Relaxed crystal structures

Sr3SiN3 (R-3), relaxed in r2SCAN:
{"group": "R-3", "cell": {"a": 9.549, "c": 9.654}, "sites": [["Sr", "18f", 0.0523, 0.2822, 0.1683], ["Si", "6c", 0, 0, 0.3656], ["N", "18f", 0.0385, 0.1943, 0.6885]]}

Sr6GeSiN6 (R-3), no spin, relaxed in r2SCAN:
{"group": "R-3", "cell": {"a": 9.612, "c": 19.46}, "sites": [["Sr", "18f", 0.9506, 0.7202, 0.835], ["Sr", "18f", 0.9463, 0.7174, 0.3353], ["Si", "6c", 0, 0, 0.0674], ["Ge", "6c", 0, 0, 0.435], ["N", "18f", 0.9627, 0.8071, 0.0944], ["N", "18f", 0.9576, 0.7932, 0.5961]]}

Th3SbN3 (C2/m), relaxed in r2SCAN:
{"group": "C2/m", "cell": {"a": 13.859, "b": 4.068, "c": 12.277, "beta": 118.71}, "sites": [["Th", "4i", 0.8769, 0, 0.0579], ["Th", "4i", 0.351, 0, 0.2966], ["Th", "4i", 0.1287, 0, 0.399], ["Sb", "4i", 0.6225, 0, 0.1794], ["N", "4i", 0.3095, 0, 0.0903], ["N", "4i", 0.9365, 0, 0.2934], ["N", "4i", 0.3358, 0, 0.4874]]}

BiTh3N3 (C2/m), relaxed in r2SCAN:
{"group": "C2/m", "cell": {"a": 13.914, "b": 4.101, "c": 12.32, "beta": 118.82}, "sites": [["Th", "4i", 0.8758, 0, 0.0597], ["Th", "4i", 0.3525, 0, 0.298], ["Th", "4i", 0.1288, 0, 0.4018], ["Bi", "4i", 0.6218, 0, 0.1788], ["N", "4i", 0.3094, 0, 0.091], ["N", "4i", 0.9367, 0, 0.2949], ["N", "4i", 0.3366, 0, 0.4876]]}

Th3SbN3 (P42/mnm), relaxed in r2SCAN:
{"group": "P4_2/mnm", "cell": {"a": 12.273, "c": 4.047}, "sites": [["Th", "8i", 0.3782, 0.8394, 0], ["Th", "4f", 0.3755, 0.3755, 0], ["Sb", "4f", 0.115, 0.115, 0], ["N", "4g", 0.1899, 0.8101, 0], ["N", "8i", 0.17, 0.4276, 0]]}

Hf3AsN3 (C2/m), relaxed in r2SCAN:
{"group": "C2/m", "cell": {"a": 12.174, "b": 3.498, "c": 12.484, "beta": 124.03}, "sites": [["Hf", "4i", 0.867, 0, 0.1119], ["Hf", "4i", 0.2928, 0, 0.2818], ["Hf", "4i", 0.1158, 0, 0.4183], ["As", "4i", 0.5796, 0, 0.2108], ["N", "4i", 0.2567, 0, 0.0919], ["N", "4i", 0.9053, 0, 0.3112], ["N", "4i", 0.3251, 0, 0.4708]]}

Th3AsN3 (C2/m), relaxed in r2SCAN:
{"group": "C2/m", "cell": {"a": 13.81, "b": 3.98, "c": 12.003, "beta": 118.53}, "sites": [["Th", "4i", 0.8771, 0, 0.0484], ["Th", "4i", 0.3556, 0, 0.2989], ["Th", "4i", 0.1311, 0, 0.3857], ["As", "4i", 0.63, 0, 0.1802], ["N", "4i", 0.3114, 0, 0.0887], ["N", "4i", 0.9399, 0, 0.2882], ["N", "4i", 0.3381, 0, 0.4923]]}

Hf3SbN3 (C2/m), relaxed in r2SCAN:
{"group": "C2/m", "cell": {"a": 12.657, "b": 3.561, "c": 12.466, "beta": 124.27}, "sites": [["Hf", "4i", 0.8619, 0, 0.1101], ["Hf", "4i", 0.3138, 0, 0.2941], ["Hf", "4i", 0.1202, 0, 0.4177], ["Sb", "4i", 0.5814, 0, 0.1946], ["N", "4i", 0.2638, 0, 0.0962], ["N", "4i", 0.9156, 0, 0.3171], ["N", "4i", 0.3246, 0, 0.4726]]}

Zr3AsN3 (C2/m), relaxed in r2SCAN:
{"group": "C2/m", "cell": {"a": 12.24, "b": 3.552, "c": 12.539, "beta": 123.63}, "sites": [["Zr", "4i", 0.8683, 0, 0.1111], ["Zr", "4i", 0.2927, 0, 0.2811], ["Zr", "4i", 0.1156, 0, 0.4209], ["As", "4i", 0.5809, 0, 0.2126], ["N", "4i", 0.2594, 0, 0.0921], ["N", "4i", 0.9043, 0, 0.3103], ["N", "4i", 0.3244, 0, 0.4708]]}

Hf3AsN3 (P42/mnm), relaxed in r2SCAN:
{"group": "P4_2/mnm", "cell": {"a": 10.961, "c": 3.518}, "sites": [["Hf", "4f", 0.1203, 0.1203, 0], ["Hf", "8i", 0.1235, 0.6625, 0], ["As", "4f", 0.3855, 0.3855, 0], ["N", "4g", 0.3131, 0.6869, 0], ["N", "8i", 0.0678, 0.3348, 0]]}

Hf3AsN3 (R3m), relaxed in r2SCAN:
{"group": "R3m", "cell": {"a": 3.539, "c": 27.203}, "sites": [["Hf", "3a", 0, 0, 0], ["Hf", "3a", 0, 0, 0.4303], ["Hf", "3a", 0, 0, 0.1944], ["As", "3a", 0, 0, 0.593], ["N", "3a", 0, 0, 0.0837], ["N", "3a", 0, 0, 0.352], ["N", "3a", 0, 0, 0.8272]]}
